Relaxed structures from a DFT study of an O vacancy near the interface of amorphous HfO2 on amorphous InGaZnO4

They can include metastable forms and reference structures, such as a clean host or a free molecule. Learned potentials proposed many of the starting structures, and made any amorphous part.

A periodic cell (Ga20Hf40In20O159Zn20), relaxed in r2SCAN:
259
Lattice="11 0 0 0 11 0 0 0 26.3517" pbc="T T T"
O 7.864 1.041 0.057
O 6.057 8.388 0.107
In 1.726 9.305 0.244
O 4.386 5.699 0.433
O 5.175 0.078 0.456
Ga 0.874 4.333 0.721
O 3.444 8.256 0.665
In 9.52 2.165 0.894
O 10.377 5.591 0.888
Zn 5.244 2.016 1.008
O 0.211 7.956 1.122
O 7.621 9.778 1.531
Zn 6.979 7.501 1.612
O 7.178 5.423 1.713
In 4.845 9.563 1.821
O 0.743 10.291 1.848
In 1.876 1.042 1.916
In 9.693 9.565 1.868
O 0.752 2.843 1.987
O 1.85 5.366 1.984
Zn 7.277 0.598 2.085
O 3.658 2.151 2.197
Ga 8.998 5.509 2.239
In 3.649 6.594 2.215
O 8.789 7.456 2.312
O 6.629 2.422 2.365
Ga 0.657 6.766 2.478
O 9.269 0.833 2.633
O 9.224 3.657 2.646
O 5.364 7.749 2.797
O 3.198 10.446 2.818
Zn 2.962 3.769 2.912
Zn 6.202 4.206 2.952
O 1.988 7.828 3.13
O 5.837 10.858 3.394
O 4.505 4.889 3.481
O 10.461 5.926 3.642
Ga 1.619 9.617 3.578
Zn 4.219 0.93 3.719
In 0.103 3.841 3.799
Zn 8.155 2.461 3.881
O 10.333 9.283 3.932
O 1.214 0.621 4.098
In 9.122 7.598 4.534
In 10.182 0.362 4.603
O 1.995 3.998 4.588
O 7.663 5.989 4.563
In 5.792 7.194 4.782
Ga 6.819 10.384 4.847
O 6.751 3.304 5.027
O 3.678 6.846 4.952
O 7.292 8.662 4.988
O 8.148 0.694 5.213
O 10.154 2.62 5.173
O 3.728 1.717 5.399
O 2.095 9.46 5.427
In 3.626 4.842 5.574
Ga 7.247 4.824 5.936
In 2.013 0.605 6.104
Zn 5.416 2.172 6.059
Ga 2.996 8.029 6.135
O 5.952 0.087 6.33
O 5.633 5.64 6.36
O 9.897 7.505 6.495
O 10.948 10.721 6.506
O 4.739 8.477 6.767
Zn 0.372 8.794 6.786
Ga 10.603 3.028 6.92
Ga 7.717 0.97 7.08
O 0.092 4.743 7.319
O 8.323 4.888 7.438
O 1.793 7.443 7.373
Ga 4.85 10.163 7.499
O 0.959 1.899 7.58
O 3.265 4.587 7.594
Ga 9.787 6.054 7.578
O 6.467 2.262 7.683
O 9.186 2.14 7.778
Zn 5.51 6.973 7.806
O 3.115 10.741 7.754
O 8.458 10.549 7.982
Zn 1.69 5.645 8.126
In 10.375 0.348 8.473
O 7.13 7.327 8.773
O 0.628 9.504 8.843
In 7.82 3.418 8.968
Zn 1.931 2.336 9.126
O 5.72 10.492 9.054
Ga 4.158 4.549 9.296
O 10.354 6.527 9.317
In 7.598 9.222 9.258
Ga 2.385 10.02 9.329
Zn 5.437 1.494 9.393
O 4.596 6.419 9.391
O 3.829 2.692 9.472
O 6.052 4.343 9.974
Ga 0.017 8.173 9.998
O 2.344 5.545 10.082
O 3.737 8.993 10.071
O 2.014 0.492 10.327
O 7.144 1.928 10.285
O 9.907 0.766 10.448
O 9.371 8.782 10.533
O 9.012 3.973 10.624
In 6.611 6.31 10.624
Ga 3.295 7.202 10.595
Ga 9.399 5.781 10.839
O 1.251 2.87 10.875
O 1.498 7.987 11.103
Ga 5.03 10.068 11.086
O 6.887 9.605 11.205
O 4.97 0.9 11.317
In 8.069 0.495 11.411
In 3.224 1.943 11.536
Zn 0.482 0.513 11.556
Ga 1.603 4.538 11.557
Zn 6.538 3.122 11.761
O 3.457 4.057 11.935
O 10.884 5.325 11.934
O 4.737 6.803 11.949
In 9.711 3.188 12.46
In 8.86 8.629 12.542
O 0.143 9.881 12.624
O 4.482 9.516 12.775
O 7.848 2.085 12.937
Ga 4.451 5.219 12.871
Ga 1.103 8.334 12.982
O 10.817 1.593 13.187
O 6.042 4.321 13.163
O 2.67 1.038 13.339
O 8.356 10.566 13.259
O 2.07 6.688 13.412
Zn 5.667 8.194 13.412
O 1.302 3.969 13.524
O 10.433 7.5 13.499
O 7.446 7.588 13.59
O 9.588 4.435 14.129
Hf 0.221 5.693 14.106
Zn 3.428 10.37 14.095
Zn 10.29 10.816 14.06
Hf 1.451 2.193 14.414
Hf 7.499 0.963 14.735
O 4.265 5.479 14.73
O 1.986 8.884 14.673
O 5.747 2.271 15.136
Zn 8.337 7.022 15.183
Hf 3.05 7.113 15.218
O 4.833 8.161 15.249
Hf 5.802 4.278 15.302
O 0.714 0.31 15.54
O 9.007 10.892 15.624
O 6.106 10.829 15.728
O 8.501 2.377 15.784
O 2.903 2.622 15.837
O 7.383 5.359 15.812
O 1.576 5.725 15.8
O 10.056 6.167 15.917
O 0.18 2.792 15.952
O 3.427 10.714 16.026
Hf 9.263 4.236 16.21
Hf 4.548 1.303 16.51
O 7.707 8.257 16.629
Hf 1.455 9.752 16.64
Hf 10.102 1.166 16.685
Hf 5.875 9.044 16.734
O 2.518 7.854 17.099
O 10.902 8.333 17.097
O 5.434 4.222 17.301
Hf 1.786 3.359 17.452
Hf 0.639 6.474 17.467
O 10.898 4.393 17.598
O 5.244 7.37 17.852
O 5.841 1.431 18.045
O 8.339 4.535 17.992
O 10.488 10.619 17.951
Hf 9.113 8.835 18.108
Hf 6.738 5.952 18.154
O 3.464 2.278 18.261
O 2.313 10.28 18.316
O 9.347 2.01 18.361
O 2.127 5.169 18.524
O 5.134 9.867 18.515
O 1.02 1.973 18.605
O 7.958 10.396 18.617
O 8.139 7.193 19.025
Hf 3.586 8.483 18.998
Hf 5.21 3.178 19.143
Hf 9.854 3.832 19.313
O 10.604 6.098 19.303
O 1.655 7.761 19.613
Hf 9.638 0.475 19.702
Hf 2.547 0.837 19.669
O 5.853 5.206 19.71
Hf 6.3 0.224 19.765
O 9.978 8.813 19.985
O 6.832 2.463 20.165
O 4.538 1.243 20.363
Hf 1.411 5.765 20.372
O 8.635 4.814 20.538
O 0.492 0.156 20.611
O 4.26 7.533 20.616
O 2.99 9.887 20.589
O 0.478 4.026 20.706
O 9.667 2.263 20.817
O 4.141 3.804 20.785
Hf 9.26 6.753 20.846
O 8.088 0.182 20.973
Hf 0.801 9.1 21.018
O 2.262 1.97 21.381
O 5.967 9.895 21.436
Hf 4.671 5.678 21.609
Hf 7.559 3.51 21.719
O 0.175 7.012 21.723
O 7.868 7.816 21.816
Hf 0.386 2.256 21.897
O 2.552 5.923 21.997
Hf 4.122 2.311 22.318
O 6.522 5.169 22.28
Hf 4.172 9.204 22.255
Hf 7.887 9.758 22.409
O 2.071 8.674 22.586
O 10.054 9.534 22.559
O 4.018 0.197 22.831
O 6.158 2.404 22.858
O 8.976 5.661 22.863
O 5.078 7.362 23.072
O 4.15 4.269 23.213
O 8.692 2.904 23.288
O 0.595 0.812 23.449
O 0.407 3.406 23.526
Hf 7.261 6.695 23.542
Hf 1.524 6.951 23.461
O 8.506 0.093 24.021
O 7.256 8.73 24.115
O 3.252 2.097 24.284
Hf 9.671 4.431 24.364
Hf 10.39 10.406 24.371
O 3.959 9.245 24.497
O 6.112 0.29 24.554
Hf 7.284 1.996 24.591
O 0.096 6.016 24.61
O 2.952 6.328 24.7
Hf 4.114 0.223 24.867
O 5.899 5.825 24.877
O 0.61 8.619 24.881
Hf 1.192 2.048 25.011
Hf 3.999 4.336 25.184
O 8.489 6.315 25.267
Hf 4.589 7.403 25.314
O 8.229 3.594 25.644
O 5.561 3.041 25.719
Hf 7.265 10.015 25.79
O 10.778 0.796 25.915
O 10.741 3.336 25.925
Hf 10.148 7.268 25.876
O 9.295 9.239 25.906
O 2.26 3.673 26.01
O 2.369 0.374 26.106
Zn 6.853 4.84 26.261

A periodic cell (Ga20Hf40In20O159Zn20, charge +2), relaxed in r2SCAN:
259
Lattice="11 0 0 0 11 0 0 0 26.3517" pbc="T T T"
O 7.864 1.059 0.054
O 6.053 8.435 0.084
In 1.714 9.342 0.256
O 5.189 0.109 0.449
O 4.4 5.724 0.435
Ga 0.855 4.397 0.705
O 3.434 8.294 0.671
In 9.505 2.195 0.874
O 10.346 5.616 0.878
Zn 5.194 2.038 0.962
O 0.202 7.981 1.148
O 7.629 9.796 1.533
O 7.195 5.468 1.635
Zn 6.979 7.534 1.557
In 4.849 9.599 1.813
In 1.857 1.103 1.868
O 1.838 5.46 1.945
In 9.688 9.556 1.879
O 0.717 10.338 1.862
O 0.766 2.921 2.004
Zn 7.24 0.607 2.056
O 3.637 2.22 2.175
Ga 8.993 5.536 2.236
In 3.635 6.646 2.184
O 6.579 2.439 2.33
O 8.761 7.469 2.324
Ga 0.659 6.827 2.532
O 9.207 0.944 2.688
O 9.2 3.694 2.663
Zn 6.119 4.243 2.676
O 5.367 7.768 2.749
O 3.201 10.554 2.725
Zn 2.859 3.837 2.821
O 1.985 7.896 3.187
O 4.505 4.877 3.396
O 5.826 10.888 3.412
Ga 1.685 9.719 3.543
Zn 4.226 1.02 3.691
O 10.453 5.964 3.662
Zn 8.073 2.448 3.783
In 0.04 3.841 3.825
O 10.263 9.295 3.952
O 1.184 0.669 4.1
O 1.941 4.116 4.541
O 7.655 5.918 4.534
In 9.071 7.597 4.52
In 10.161 0.373 4.607
In 5.815 7.083 4.68
O 3.736 6.8 4.888
Ga 6.785 10.345 4.862
O 7.215 8.606 5.003
O 6.829 3.116 5.127
O 8.15 0.59 5.273
O 10.224 2.683 5.323
O 2.405 9.64 5.298
O 3.721 1.838 5.389
In 3.69 4.742 5.443
Ga 7.273 4.701 5.874
Ga 3.008 8.063 5.946
In 2.046 0.618 6.084
Zn 5.422 2.108 6.123
O 5.621 5.47 6.298
O 5.898 0.038 6.359
O 9.678 7.498 6.543
O 10.974 10.625 6.471
Zn 0.175 8.734 6.782
O 4.663 8.373 6.854
O 1.625 7.463 6.985
Ga 7.698 0.933 7.094
Ga 10.596 2.958 7.09
O 2.964 4.651 7.389
O 8.321 4.851 7.409
Zn 1.334 5.699 7.446
Ga 4.814 10.076 7.509
O 0.955 1.748 7.642
Zn 5.467 6.813 7.699
O 9.141 2.048 7.821
O 6.447 2.198 7.79
O 3.104 10.724 7.796
Ga 8.873 6.573 7.877
O 8.41 10.483 8.013
O 0.119 4.404 8.118
In 10.355 0.247 8.412
O 7.259 7.284 8.541
O 0.525 9.372 8.861
In 7.871 3.455 9.011
Ga 3.619 4.587 9.106
O 5.699 10.358 9.089
Zn 1.953 2.145 9.183
O 10.197 6.589 9.245
O 4.615 6.141 9.279
In 7.507 9.22 9.314
Ga 2.284 9.921 9.273
Zn 5.435 1.445 9.41
O 3.842 2.777 9.457
Ga 10.662 4.898 9.923
O 3.553 8.773 9.99
Ga 10.815 8.153 10.097
O 2.242 5.456 10.162
O 2.026 0.369 10.348
O 9.944 0.586 10.402
O 6.978 2.153 10.413
O 9.508 3.554 10.369
O 7.068 4.827 10.461
In 6.198 6.601 10.632
O 9.152 8.721 10.605
Ga 3.004 7.116 10.729
O 1.388 2.759 10.955
O 6.383 8.635 11.02
Ga 4.849 9.796 11.022
O 4.916 0.636 11.172
O 1.302 7.942 11.178
In 8.189 0.843 11.385
Zn 0.505 0.574 11.551
In 3.326 1.823 11.578
Ga 1.769 4.371 11.793
O 0.054 5.164 11.755
Zn 6.798 3.53 11.895
O 4.438 6.711 11.919
O 3.557 3.901 12.122
In 9.861 3.359 12.47
O 10.951 9.849 12.608
In 8.886 8.764 12.662
O 4.357 9.428 12.783
O 7.985 2.289 12.945
Ga 4.404 5.229 12.998
Ga 1.023 8.334 13.05
O 7.804 10.601 12.971
O 10.834 1.617 13.139
O 6.079 4.542 13.31
O 2.65 1 13.364
O 2.046 6.692 13.445
O 10.397 7.459 13.519
Zn 5.766 8.414 13.506
O 1.283 3.959 13.645
O 7.466 7.627 13.596
Zn 3.405 10.341 14.148
Zn 10.388 10.896 14.06
O 9.6 4.518 14.152
Hf 0.242 5.731 14.212
Hf 1.463 2.146 14.495
Hf 7.383 1.038 14.636
O 1.906 8.916 14.679
O 4.214 5.515 14.84
O 5.676 2.321 15.102
Zn 8.331 7.017 15.203
Hf 3.051 7.189 15.256
O 4.83 8.245 15.279
O 8.957 10.946 15.341
Hf 5.779 4.327 15.39
O 0.68 0.34 15.534
O 6.079 10.87 15.709
O 8.395 2.405 15.777
O 1.574 5.795 15.84
O 2.871 2.644 15.874
O 7.371 5.401 15.895
O 0.099 2.771 15.968
O 10.052 6.177 15.972
O 3.369 10.758 16.051
Hf 9.247 4.245 16.248
Hf 4.532 1.317 16.529
Hf 9.974 1.173 16.61
O 7.738 8.306 16.608
Hf 1.393 9.789 16.711
Hf 5.908 9.082 16.783
O 2.52 7.922 17.117
O 10.894 8.334 17.132
O 5.413 4.235 17.363
Hf 1.774 3.374 17.518
Hf 0.647 6.496 17.536
O 10.91 4.412 17.606
O 5.284 7.391 17.853
O 10.479 10.642 17.85
O 5.834 1.447 18.045
O 8.349 4.531 18.027
Hf 9.103 8.814 18.136
Hf 6.746 5.953 18.198
O 9.351 2.019 18.32
O 3.453 2.272 18.276
O 2.27 10.321 18.355
O 5.124 9.898 18.525
O 2.134 5.176 18.557
O 7.956 10.41 18.561
O 1.009 2.058 18.733
O 8.146 7.198 19.043
Hf 3.585 8.513 19.024
Hf 5.196 3.181 19.179
Hf 9.88 3.827 19.33
O 10.606 6.104 19.334
O 1.651 7.766 19.609
Hf 9.675 0.479 19.669
Hf 2.555 0.864 19.711
Hf 6.316 0.254 19.771
O 5.87 5.199 19.755
O 9.989 8.878 19.984
O 6.835 2.46 20.165
O 4.545 1.272 20.379
Hf 1.424 5.778 20.417
O 0.506 0.163 20.611
O 8.655 4.81 20.558
O 4.267 7.543 20.614
O 3.009 9.9 20.596
O 9.689 2.25 20.783
O 4.117 3.829 20.801
O 0.467 4.061 20.76
O 8.122 0.181 20.929
Hf 9.273 6.741 20.891
Hf 0.804 9.119 21.035
O 2.262 1.984 21.419
O 5.981 9.934 21.438
Hf 4.677 5.7 21.629
Hf 7.535 3.535 21.711
O 0.188 7.04 21.737
O 7.872 7.843 21.801
Hf 0.382 2.266 21.904
O 2.564 5.958 22.028
Hf 4.118 2.342 22.341
O 6.533 5.198 22.298
Hf 4.184 9.234 22.266
Hf 7.907 9.783 22.393
O 2.081 8.706 22.596
O 10.074 9.55 22.569
O 4.021 0.224 22.837
O 6.157 2.423 22.858
O 9.001 5.724 22.862
O 5.085 7.401 23.073
O 4.16 4.297 23.226
O 8.697 2.943 23.256
O 0.595 0.836 23.461
O 0.409 3.427 23.532
Hf 7.268 6.739 23.538
Hf 1.53 6.992 23.487
O 8.519 0.131 24.009
O 7.279 8.767 24.102
O 3.256 2.126 24.301
Hf 9.691 4.449 24.346
Hf 10.396 10.431 24.378
O 6.118 0.31 24.546
O 3.958 9.271 24.499
Hf 7.293 2.01 24.573
O 0.104 6.036 24.625
O 2.954 6.354 24.717
Hf 4.117 0.245 24.867
O 5.898 5.869 24.863
O 0.617 8.639 24.897
Hf 1.197 2.081 25.014
Hf 4.003 4.365 25.197
O 8.485 6.342 25.264
Hf 4.588 7.434 25.308
O 8.257 3.595 25.629
O 5.574 3.073 25.703
Hf 7.276 10.043 25.777
O 10.782 0.829 25.932
O 10.746 3.366 25.926
Hf 10.148 7.286 25.883
O 9.3 9.261 25.909
O 2.26 3.706 26.027
O 2.365 0.4 26.103
Zn 6.912 4.886 26.177

A periodic cell (Ga20Hf40In20O159Zn20, charge +2), relaxed in HSE06:
259
Lattice="11 0 0 0 11 0 0 0 26.3517" pbc="T T T"
O 7.874 1.082 0.054
O 6.049 8.456 0.074
In 1.699 9.352 0.26
O 4.379 5.744 0.413
O 5.187 0.114 0.457
O 3.422 8.315 0.649
Ga 0.84 4.38 0.705
In 9.527 2.16 0.883
O 10.356 5.622 0.862
Zn 5.184 2.039 0.968
O 0.177 7.987 1.143
Zn 6.963 7.504 1.522
O 7.664 9.805 1.507
O 7.192 5.449 1.604
In 4.846 9.596 1.798
In 1.854 1.09 1.881
O 1.829 5.45 1.935
In 9.688 9.516 1.883
O 0.71 10.33 1.867
O 0.76 2.903 2.003
Zn 7.239 0.601 2.061
In 3.607 6.658 2.14
O 3.619 2.207 2.187
Ga 8.99 5.523 2.204
O 8.737 7.445 2.316
O 6.549 2.433 2.357
Ga 0.643 6.814 2.511
O 9.209 3.693 2.637
O 9.191 0.966 2.713
Zn 6.106 4.25 2.662
O 5.344 7.756 2.71
O 3.202 10.54 2.715
Zn 2.868 3.839 2.818
O 1.974 7.887 3.147
O 4.497 4.911 3.388
O 5.835 10.853 3.412
Ga 1.704 9.705 3.535
O 10.448 5.951 3.642
Zn 4.232 0.996 3.691
Zn 8.078 2.459 3.769
In 0.036 3.837 3.818
O 10.2 9.272 3.945
O 1.164 0.628 4.105
O 1.94 4.104 4.528
O 7.639 5.875 4.513
In 9.034 7.566 4.505
In 10.146 0.337 4.606
In 5.796 7.03 4.613
O 3.725 6.831 4.893
Ga 6.776 10.305 4.873
O 7.169 8.554 4.984
O 6.856 3.066 5.159
O 8.153 0.521 5.3
O 10.233 2.686 5.317
O 2.388 9.617 5.294
O 3.719 1.76 5.404
In 3.643 4.798 5.436
Ga 7.254 4.675 5.866
Ga 3 8.065 5.982
In 2.032 0.583 6.081
Zn 5.419 2.073 6.129
O 5.6 5.455 6.236
O 5.896 0 6.37
O 9.656 7.459 6.515
O 10.953 10.601 6.473
Zn 0.142 8.706 6.769
O 4.625 8.359 6.906
O 1.599 7.445 6.975
Ga 7.694 0.91 7.099
Ga 10.59 2.929 7.088
O 2.942 4.651 7.382
O 8.269 4.841 7.421
Zn 1.313 5.687 7.47
Ga 4.799 10.063 7.523
O 0.942 1.717 7.634
Zn 5.493 6.794 7.656
O 9.132 2.034 7.821
O 6.446 2.164 7.806
O 3.079 10.685 7.802
Ga 8.85 6.559 7.863
O 0.088 4.383 8.12
O 8.391 10.478 8.053
In 10.337 0.224 8.407
O 7.263 7.3 8.513
O 0.501 9.346 8.867
In 7.855 3.44 9.021
Ga 3.627 4.573 9.091
O 5.677 10.329 9.103
Zn 1.969 2.095 9.166
O 4.755 5.993 9.211
O 10.172 6.568 9.235
In 7.487 9.202 9.326
Ga 2.261 9.884 9.277
Zn 5.43 1.429 9.428
O 3.83 2.762 9.445
Ga 10.596 4.866 9.909
O 3.509 8.729 10.025
Ga 10.777 8.132 10.092
O 2.299 5.471 10.185
O 2.013 0.335 10.346
O 9.924 0.55 10.394
O 6.955 2.168 10.436
O 9.502 3.49 10.38
O 7.199 4.872 10.507
In 6.183 6.57 10.609
O 9.125 8.697 10.613
O 1.404 2.73 10.938
Ga 2.929 7.13 10.853
O 6.355 8.596 11.008
Ga 4.83 9.767 11.016
O 4.883 0.606 11.168
O 1.241 7.947 11.207
In 8.201 0.884 11.387
Zn 0.487 0.574 11.535
In 3.316 1.803 11.572
O 0.058 5.136 11.711
Ga 1.772 4.343 11.757
Zn 6.843 3.571 11.911
O 4.431 6.667 11.902
O 3.547 3.865 12.142
In 9.879 3.369 12.482
O 10.911 9.852 12.627
In 8.879 8.785 12.659
O 4.342 9.403 12.779
O 8.01 2.307 12.952
Ga 4.392 5.201 12.999
O 7.813 10.633 12.958
O 10.852 1.633 13.131
Ga 0.981 8.352 13.076
O 6.066 4.538 13.325
O 2.653 1.007 13.365
O 2.045 6.72 13.429
O 10.38 7.452 13.525
Zn 5.769 8.424 13.512
O 1.28 3.97 13.625
O 7.478 7.672 13.616
O 9.616 4.53 14.149
Zn 3.401 10.347 14.139
Zn 10.389 10.932 14.063
Hf 0.254 5.737 14.208
Hf 1.473 2.16 14.492
Hf 7.392 1.052 14.64
O 1.893 8.925 14.683
O 4.212 5.527 14.834
O 5.689 2.337 15.125
Zn 8.341 7.03 15.206
Hf 3.055 7.208 15.247
O 4.834 8.254 15.286
O 8.959 10.967 15.345
Hf 5.779 4.344 15.398
O 0.685 0.354 15.536
O 6.081 10.882 15.707
O 8.415 2.416 15.775
O 1.583 5.818 15.826
O 2.878 2.653 15.873
O 7.381 5.404 15.892
O 0.117 2.78 15.967
O 10.069 6.178 15.971
O 3.369 10.771 16.045
Hf 9.251 4.258 16.243
Hf 4.539 1.32 16.534
Hf 9.986 1.185 16.611
O 7.75 8.319 16.616
Hf 1.402 9.798 16.712
Hf 5.918 9.086 16.786
O 2.53 7.935 17.111
O 10.904 8.338 17.137
O 5.429 4.257 17.373
Hf 1.78 3.374 17.516
Hf 0.65 6.496 17.526
O 10.915 4.414 17.604
O 10.482 10.645 17.843
O 5.31 7.399 17.853
O 8.361 4.537 18.022
O 5.836 1.455 18.052
Hf 9.113 8.822 18.137
Hf 6.756 5.952 18.21
O 9.362 2.016 18.32
O 3.462 2.283 18.27
O 2.282 10.324 18.355
O 2.128 5.184 18.547
O 5.13 9.904 18.518
O 7.964 10.412 18.567
O 1.024 2.057 18.725
O 8.161 7.204 19.047
Hf 3.589 8.525 19.026
Hf 5.201 3.185 19.184
Hf 9.888 3.82 19.326
O 10.614 6.114 19.33
O 1.66 7.773 19.607
Hf 9.684 0.471 19.67
Hf 2.56 0.87 19.71
Hf 6.324 0.262 19.771
O 5.878 5.2 19.764
O 9.996 8.911 19.981
O 6.834 2.469 20.175
O 4.548 1.281 20.376
Hf 1.42 5.786 20.407
O 8.664 4.807 20.548
O 0.524 0.167 20.607
O 4.268 7.549 20.611
O 3.016 9.905 20.592
O 9.719 2.24 20.766
O 4.131 3.834 20.805
O 0.469 4.066 20.754
O 8.126 0.188 20.926
Hf 9.274 6.737 20.884
Hf 0.813 9.124 21.026
O 2.271 1.992 21.417
O 5.99 9.941 21.432
Hf 4.671 5.709 21.634
Hf 7.524 3.563 21.713
O 0.19 7.051 21.724
O 7.89 7.848 21.805
Hf 0.391 2.269 21.901
O 2.559 5.963 22.017
Hf 4.123 2.347 22.342
O 6.525 5.219 22.302
Hf 4.191 9.245 22.262
Hf 7.914 9.786 22.385
O 2.085 8.712 22.587
O 10.074 9.561 22.57
O 4.034 0.236 22.839
O 8.989 5.713 22.847
O 6.163 2.444 22.869
O 5.082 7.413 23.066
O 8.709 2.941 23.223
O 4.152 4.3 23.222
O 0.593 0.843 23.461
O 0.41 3.423 23.536
Hf 7.27 6.751 23.537
Hf 1.533 7 23.472
O 8.517 0.14 24.009
O 7.274 8.783 24.09
O 3.255 2.126 24.304
Hf 9.692 4.45 24.327
Hf 10.398 10.432 24.374
O 3.967 9.284 24.481
O 6.118 0.331 24.562
Hf 7.318 2.007 24.552
O 0.104 6.042 24.599
O 2.955 6.367 24.699
Hf 4.12 0.251 24.869
O 5.898 5.896 24.861
O 0.626 8.648 24.898
Hf 1.195 2.08 25.014
Hf 3.981 4.38 25.188
O 8.497 6.361 25.241
Hf 4.585 7.45 25.294
O 8.242 3.611 25.57
O 5.551 3.111 25.731
Hf 7.287 10.054 25.77
O 10.789 0.82 25.93
O 10.725 3.352 25.93
Hf 10.154 7.289 25.86
O 9.305 9.258 25.879
O 2.241 3.713 26.016
O 2.364 0.398 26.109
Zn 6.872 4.844 26.156
